Relaxed structures: Fm-3m CoSi2(110) on Pbcn Mo2C(010)

5 cells of CoSi2(110) on 4 of Mo2C(010), with [001] along [001]; the film is strained by +0.6% and −1.9% in the plane and +0.8% along its normal. The learned potential PET-MAD placed the film on the substrate, for up to three pairs of terminations. DFT then relaxed up to 6 Å on each side of the interface, with the rest of the substrate held and the rest of the film rigid, and the same atoms of each slab alone.

The interface (32 C, 35 Co, 64 Mo and 70 Si atoms), relaxed in r2SCAN+rVV10:
201
Lattice="0 5.2073 0 -18.8837 0 0 0 0 38.4" pbc="T T F"
C -16.524 1.304 7.267
C -11.803 1.304 7.267
C -7.083 1.304 7.267
C -2.362 1.304 7.267
Mo -15.544 3.021 7.489
Mo -10.823 3.021 7.489
Mo -6.102 3.021 7.489
Mo -1.381 3.021 7.489
Mo -17.493 4.79 7.49
Mo -12.772 4.79 7.49
Mo -8.051 4.79 7.49
Mo -3.33 4.79 7.49
C -14.161 3.905 8.797
C -9.44 3.905 8.797
C -4.719 3.905 8.797
C 0.002 3.905 8.797
Mo -15.373 0.409 8.861
Mo -10.652 0.409 8.861
Mo -5.931 0.409 8.861
Mo -1.21 0.409 8.861
Mo -17.675 2.192 8.862
Mo -12.954 2.192 8.862
Mo -8.233 2.192 8.862
Mo -3.513 2.192 8.862
C -14.163 1.301 10.343
C -9.442 1.301 10.343
C -4.721 1.301 10.343
C -0.001 1.301 10.343
Mo -15.361 3.012 10.315
Mo -10.64 3.012 10.315
Mo -5.919 3.012 10.315
Mo -1.198 3.012 10.315
Mo -17.688 4.797 10.318
Mo -12.967 4.797 10.318
Mo -8.246 4.797 10.318
Mo -3.526 4.797 10.318
Mo -15.317 0.409 11.861
Mo -10.597 0.409 11.861
Mo -5.875 0.409 11.861
Mo -1.155 0.409 11.861
Mo -17.729 2.193 11.861
Mo -13.008 2.193 11.861
Mo -8.287 2.193 11.861
Mo -3.566 2.193 11.861
C -16.523 3.904 11.853
C -11.802 3.904 11.853
C -7.081 3.904 11.853
C -2.36 3.904 11.853
C -16.493 1.304 13.349
C -7.08 1.306 13.323
C -2.364 1.314 13.321
Mo -5.891 3.023 13.343
Mo -1.156 3.014 13.32
Mo -8.286 4.81 13.318
Mo -3.553 4.806 13.331
C -11.828 1.304 13.354
Mo -15.325 3.031 13.386
Mo -10.624 3.013 13.358
Mo -17.699 4.809 13.352
Mo -12.979 4.776 13.397
Mo -1.214 0.408 14.844
C -18.881 3.904 14.814
C -9.435 3.923 14.836
C -4.722 3.936 14.807
Mo -15.338 0.389 14.908
Mo -10.627 0.415 14.87
Mo -5.933 0.45 14.883
Mo -17.678 2.197 14.875
Mo -8.25 2.215 14.851
Mo -3.51 2.216 14.872
C -14.131 3.895 14.939
Mo -12.947 2.189 14.957
C -0.045 1.299 16.349
Mo -10.625 3.029 16.333
Mo -1.209 3.038 16.278
Mo -5.865 3.099 16.329
Mo -17.754 4.783 16.337
Mo -8.21 4.838 16.27
Mo -3.551 4.807 16.301
C -9.406 1.347 16.385
C -4.699 1.354 16.412
Mo -15.354 3.005 16.418
C -14.166 1.265 16.466
Mo -13.007 4.72 16.576
Mo -10.652 0.384 17.736
Mo -15.587 0.451 17.837
Mo -1.372 0.509 17.793
Mo -6.061 0.556 17.785
Mo -17.686 2.183 17.769
Mo -8.077 2.246 17.799
Mo -3.367 2.167 17.836
C -2.362 3.928 17.847
Mo -12.875 2.137 17.891
C -16.665 3.907 17.921
C -7.051 4.013 17.868
C -11.522 3.725 18.105
Si -15.656 2.516 19.612
Si -0.722 2.538 19.646
Co -17.659 4.043 19.648
Si -8.38 0.445 19.684
Co -2.612 4.046 19.731
Co -6.492 4.067 19.724
Co -10.286 4.226 19.746
Si -4.529 0.257 19.843
Co -14 4.103 19.844
Si -12.243 0.425 19.859
Si -4.565 2.809 19.966
Si -0.685 0.038 20.096
Si -12.112 2.962 20.093
Si -8.432 2.964 20.12
Si -15.842 0.076 20.218
Si -10.233 0.242 21.743
Si -6.456 0.195 21.712
Si -2.659 0.176 21.728
Co -0.747 1.511 21.744
Si -17.75 2.84 21.712
Si -2.644 2.817 21.748
Si -17.746 0.204 21.77
Si -13.944 0.229 21.795
Co -8.343 1.521 21.782
Co -4.551 1.49 21.758
Co -15.864 1.551 21.808
Co -12.091 1.561 21.828
Si -6.434 2.829 21.752
Si -14.003 2.864 21.806
Si -10.23 2.873 21.783
Si -4.535 2.822 23.638
Si -0.758 2.827 23.631
Co -17.766 4.146 23.639
Co -6.429 4.131 23.639
Co -2.65 4.131 23.644
Si -15.876 0.246 23.688
Si -12.089 0.241 23.68
Si -8.312 0.232 23.661
Si -4.544 0.221 23.659
Si -0.777 0.237 23.668
Si -8.319 2.835 23.669
Si -15.877 2.855 23.667
Si -12.103 2.86 23.692
Co -13.987 4.16 23.671
Co -10.205 4.151 23.652
Si -17.76 0.239 25.55
Si -13.984 0.239 25.55
Si -10.207 0.239 25.55
Si -6.43 0.239 25.55
Si -2.653 0.239 25.55
Co -15.872 1.541 25.55
Co -12.095 1.541 25.55
Co -8.318 1.541 25.55
Co -4.542 1.541 25.55
Co -0.765 1.541 25.55
Si -17.76 2.843 25.55
Si -13.984 2.843 25.55
Si -10.207 2.843 25.55
Si -6.43 2.843 25.55
Si -2.653 2.843 25.55
Si -15.872 0.236 27.411
Si -12.095 0.236 27.411
Si -8.319 0.236 27.411
Si -4.542 0.236 27.411
Si -0.765 0.236 27.411
Si -15.872 2.85 27.41
Si -12.095 2.85 27.41
Si -8.318 2.85 27.41
Si -4.542 2.85 27.41
Si -0.765 2.85 27.41
Co -17.762 4.146 27.455
Co -13.985 4.146 27.455
Co -10.209 4.146 27.455
Co -6.432 4.146 27.455
Co -2.655 4.146 27.455
Si -17.76 0.235 29.341
Si -13.983 0.235 29.341
Si -10.207 0.235 29.341
Si -6.43 0.235 29.341
Si -2.653 0.235 29.341
Co -15.873 1.544 29.281
Co -12.096 1.544 29.281
Co -8.319 1.544 29.281
Co -4.543 1.544 29.281
Co -0.766 1.544 29.281
Si -17.761 2.854 29.343
Si -13.984 2.854 29.343
Si -10.207 2.854 29.343
Si -6.43 2.854 29.343
Si -2.654 2.854 29.343
Si -15.875 0.224 31.136
Si -12.098 0.224 31.136
Si -8.322 0.224 31.136
Si -4.545 0.224 31.136
Si -0.768 0.224 31.136
Si -15.876 2.864 31.14
Si -12.099 2.864 31.14
Si -8.322 2.864 31.14
Si -4.545 2.864 31.14
Si -0.769 2.864 31.14
Co -17.765 4.149 31.197
Co -13.989 4.149 31.197
Co -10.212 4.149 31.197
Co -6.435 4.149 31.197
Co -2.658 4.149 31.197

The strained slab of Fm-3m CoSi2(110) alone (35 Co and 70 Si atoms), relaxed in r2SCAN+rVV10:
105
Lattice="0 5.2073 0 -18.8837 0 0 0 0 25.6" pbc="T T F"
Co -17.765 4.262 7.105
Co -13.989 4.262 7.105
Co -10.212 4.262 7.105
Co -6.435 4.262 7.105
Co -2.658 4.262 7.105
Si -15.877 0.362 7.192
Si -12.1 0.362 7.192
Si -8.323 0.362 7.192
Si -4.547 0.362 7.192
Si -0.77 0.362 7.192
Si -15.877 2.955 7.191
Si -12.1 2.955 7.191
Si -8.323 2.955 7.191
Si -4.547 2.955 7.191
Si -0.77 2.955 7.191
Si -17.765 0.342 8.998
Si -13.989 0.342 8.998
Si -10.212 0.342 8.998
Si -6.435 0.342 8.998
Si -2.658 0.342 8.998
Co -15.877 1.659 9.048
Co -12.1 1.659 9.048
Co -8.323 1.659 9.048
Co -4.547 1.659 9.048
Co -0.77 1.659 9.048
Si -17.765 2.975 8.998
Si -13.989 2.975 8.998
Si -10.212 2.975 8.998
Si -6.435 2.975 8.998
Si -2.658 2.975 8.998
Si -15.877 0.353 10.918
Si -12.1 0.353 10.918
Si -8.323 0.353 10.918
Si -4.546 0.353 10.918
Si -0.77 0.353 10.918
Si -15.877 2.964 10.919
Si -12.1 2.964 10.919
Si -8.323 2.964 10.919
Si -4.546 2.964 10.919
Si -0.77 2.964 10.919
Co -17.765 4.262 10.9
Co -13.988 4.262 10.9
Co -10.212 4.262 10.9
Co -6.435 4.262 10.9
Co -2.658 4.262 10.9
Si -17.765 0.356 12.799
Si -13.988 0.356 12.799
Si -10.211 0.356 12.799
Si -6.435 0.356 12.799
Si -2.658 0.356 12.799
Co -15.877 1.658 12.799
Co -12.1 1.658 12.799
Co -8.323 1.658 12.799
Co -4.546 1.658 12.799
Co -0.77 1.658 12.799
Si -17.765 2.96 12.799
Si -13.988 2.96 12.799
Si -10.211 2.96 12.799
Si -6.435 2.96 12.799
Si -2.658 2.96 12.799
Si -15.877 0.353 14.66
Si -12.1 0.353 14.66
Si -8.323 0.353 14.66
Si -4.546 0.353 14.66
Si -0.77 0.353 14.66
Si -15.877 2.967 14.659
Si -12.1 2.967 14.659
Si -8.323 2.967 14.659
Si -4.546 2.967 14.659
Si -0.77 2.967 14.659
Co -17.767 4.263 14.704
Co -13.99 4.263 14.704
Co -10.213 4.263 14.704
Co -6.436 4.263 14.704
Co -2.66 4.263 14.704
Co -15.878 1.661 16.53
Co -12.101 1.661 16.53
Co -8.324 1.661 16.53
Co -4.548 1.661 16.53
Co -0.771 1.661 16.53
Si -17.765 0.352 16.59
Si -13.988 0.352 16.59
Si -10.211 0.352 16.59
Si -6.434 0.352 16.59
Si -2.658 0.352 16.59
Si -17.765 2.971 16.591
Si -13.989 2.971 16.591
Si -10.212 2.971 16.591
Si -6.435 2.971 16.591
Si -2.658 2.971 16.591
Si -15.88 0.341 18.385
Si -12.103 0.341 18.385
Si -8.326 0.341 18.385
Si -4.55 0.341 18.385
Si -0.773 0.341 18.385
Si -15.88 2.981 18.389
Si -12.103 2.981 18.389
Si -8.327 2.981 18.389
Si -4.55 2.981 18.389
Si -0.773 2.981 18.389
Co -17.77 4.266 18.445
Co -13.993 4.266 18.445
Co -10.217 4.266 18.445
Co -6.44 4.266 18.445
Co -2.663 4.266 18.445

The interface (32 C, 35 Co, 64 Mo and 70 Si atoms), relaxed in r2SCAN+rVV10:
201
Lattice="0 5.2073 0 -18.8837 0 0 0 0 38.4" pbc="T T F"
C -16.525 3.9 7.287
C -11.804 3.9 7.287
C -7.083 3.9 7.287
C -2.362 3.9 7.287
Mo -15.275 0.239 7.62
Mo -10.554 0.239 7.62
Mo -5.833 0.239 7.62
Mo -1.112 0.239 7.62
Mo -17.777 2.352 7.622
Mo -13.056 2.352 7.622
Mo -8.335 2.352 7.622
Mo -3.614 2.352 7.622
C -16.524 1.297 8.818
C -11.803 1.297 8.818
C -7.082 1.297 8.818
C -2.361 1.297 8.818
Mo -15.261 3.008 8.834
Mo -10.54 3.008 8.834
Mo -5.819 3.008 8.834
Mo -1.098 3.008 8.834
Mo -17.786 4.793 8.834
Mo -13.065 4.793 8.834
Mo -8.344 4.793 8.834
Mo -3.623 4.793 8.834
Mo -15.375 0.425 10.41
Mo -10.654 0.425 10.41
Mo -5.933 0.425 10.41
Mo -1.212 0.425 10.41
Mo -17.673 2.175 10.409
Mo -12.952 2.175 10.409
Mo -8.231 2.175 10.409
Mo -3.51 2.175 10.409
C -14.163 3.903 10.418
C -9.442 3.903 10.418
C -4.721 3.903 10.418
C 0 3.903 10.418
C -14.163 1.301 11.878
C -9.442 1.301 11.878
C -4.721 1.301 11.878
C 0 1.301 11.878
Mo -15.371 3.016 11.876
Mo -10.65 3.016 11.876
Mo -5.929 3.016 11.876
Mo -1.208 3.016 11.876
Mo -17.678 4.793 11.879
Mo -12.957 4.793 11.879
Mo -8.236 4.793 11.879
Mo -3.515 4.793 11.879
Mo -15.306 0.419 13.434
Mo -10.595 0.434 13.432
Mo -5.872 0.413 13.419
Mo -1.15 0.413 13.416
Mo -17.733 2.186 13.434
Mo -13.03 2.204 13.441
Mo -8.293 2.188 13.421
Mo -3.566 2.176 13.423
C -16.514 3.902 13.419
C -11.796 3.913 13.416
C -7.084 3.904 13.413
C -2.358 3.899 13.413
Mo -5.841 3.008 14.841
Mo -17.754 4.811 14.82
Mo -3.589 4.771 14.848
C -16.534 1.304 14.932
C -11.819 1.324 14.909
C -7.06 1.29 14.902
C -2.364 1.299 14.906
Mo -15.318 3.016 14.911
Mo -10.599 3.036 14.886
Mo -1.135 3.028 14.875
Mo -13.04 4.802 14.856
Mo -8.307 4.804 14.858
Mo -5.919 0.378 16.434
Mo -1.182 0.42 16.405
Mo -10.639 0.488 16.429
Mo -12.975 2.205 16.438
Mo -8.227 2.242 16.381
Mo -15.35 0.425 16.465
Mo -3.518 2.103 16.471
Mo -17.662 2.17 16.504
C -4.75 3.831 16.454
C -18.849 3.91 16.45
C -14.197 3.89 16.461
C -9.466 3.948 16.462
Mo -1.255 2.944 17.729
Mo -3.409 4.759 17.697
Mo -17.57 4.922 17.71
Mo -12.886 4.91 17.703
Mo -5.973 2.819 17.773
Mo -8.192 4.987 17.792
C -9.425 1.39 17.94
Mo -15.447 2.917 17.871
Mo -10.61 3.034 17.875
C -4.657 1.224 18.121
C -14.148 1.293 18.066
C -0.155 1.257 18.158
Co -15.018 0.102 19.468
Co -11.252 5.191 19.704
Co -18.75 0.039 19.788
Si -16.844 1.397 19.845
Si -13.055 1.35 19.79
Si -1.709 1.436 19.837
Co -3.716 0.24 19.868
Si -9.356 1.31 19.883
Si -5.637 1.444 19.934
Si -16.842 3.89 19.886
Si -13.151 3.863 19.875
Si -9.35 3.936 19.939
Si -1.874 4.045 19.899
Co -7.397 0.024 19.955
Si -5.51 4.009 19.958
Co -13.137 2.616 21.648
Si -18.8 1.347 21.724
Si -15.011 1.288 21.661
Si -11.224 1.297 21.705
Co -16.9 2.64 21.709
Co -9.326 2.619 21.718
Co -1.779 2.703 21.735
Si -11.228 3.946 21.714
Si -18.78 3.984 21.747
Si -15.013 3.965 21.692
Si -3.658 4.035 21.744
Si -7.417 1.366 21.817
Si -3.661 1.424 21.81
Co -5.534 2.705 21.802
Si -7.449 3.947 21.816
Co -15 0.035 23.577
Co -11.245 0.027 23.601
Co -18.768 0.059 23.622
Co -3.659 0.068 23.649
Si -9.358 1.339 23.629
Si -16.883 1.355 23.62
Si -13.12 1.351 23.607
Si -5.564 1.355 23.648
Si -1.767 1.371 23.616
Si -16.895 3.941 23.625
Si -13.122 3.919 23.611
Si -9.35 3.941 23.625
Si -1.776 3.973 23.641
Co -7.466 0.046 23.661
Si -5.554 3.987 23.672
Si -18.781 1.349 25.518
Si -15.005 1.349 25.518
Si -11.228 1.349 25.518
Si -7.451 1.349 25.518
Si -3.674 1.349 25.518
Co -16.893 2.651 25.518
Co -13.116 2.651 25.518
Co -9.339 2.651 25.518
Co -5.563 2.651 25.518
Co -1.786 2.651 25.518
Si -18.781 3.952 25.518
Si -15.005 3.952 25.518
Si -11.228 3.952 25.518
Si -7.451 3.952 25.518
Si -3.674 3.952 25.518
Co -18.783 0.048 27.422
Co -15.006 0.048 27.422
Co -11.23 0.048 27.422
Co -7.453 0.048 27.422
Co -3.676 0.048 27.422
Si -16.893 1.346 27.378
Si -13.116 1.346 27.378
Si -9.34 1.346 27.378
Si -5.563 1.346 27.378
Si -1.786 1.346 27.378
Si -16.893 3.96 27.377
Si -13.116 3.96 27.377
Si -9.339 3.96 27.377
Si -5.563 3.96 27.377
Si -1.786 3.96 27.377
Co -16.894 2.653 29.248
Co -13.117 2.653 29.248
Co -9.341 2.653 29.248
Co -5.564 2.653 29.248
Co -1.787 2.653 29.248
Si -18.781 1.345 29.309
Si -15.004 1.345 29.309
Si -11.228 1.345 29.309
Si -7.451 1.345 29.309
Si -3.674 1.345 29.309
Si -18.782 3.964 29.31
Si -15.005 3.964 29.31
Si -11.228 3.964 29.31
Si -7.451 3.964 29.31
Si -3.675 3.964 29.31
Si -16.896 1.334 31.104
Si -13.119 1.334 31.104
Si -9.343 1.334 31.104
Si -5.566 1.334 31.104
Si -1.789 1.334 31.104
Si -16.897 3.973 31.107
Si -13.12 3.973 31.107
Si -9.343 3.973 31.107
Si -5.566 3.973 31.107
Si -1.79 3.973 31.107
Co -18.787 0.051 31.164
Co -15.01 0.051 31.164
Co -11.233 0.051 31.164
Co -7.456 0.051 31.164
Co -3.679 0.051 31.164
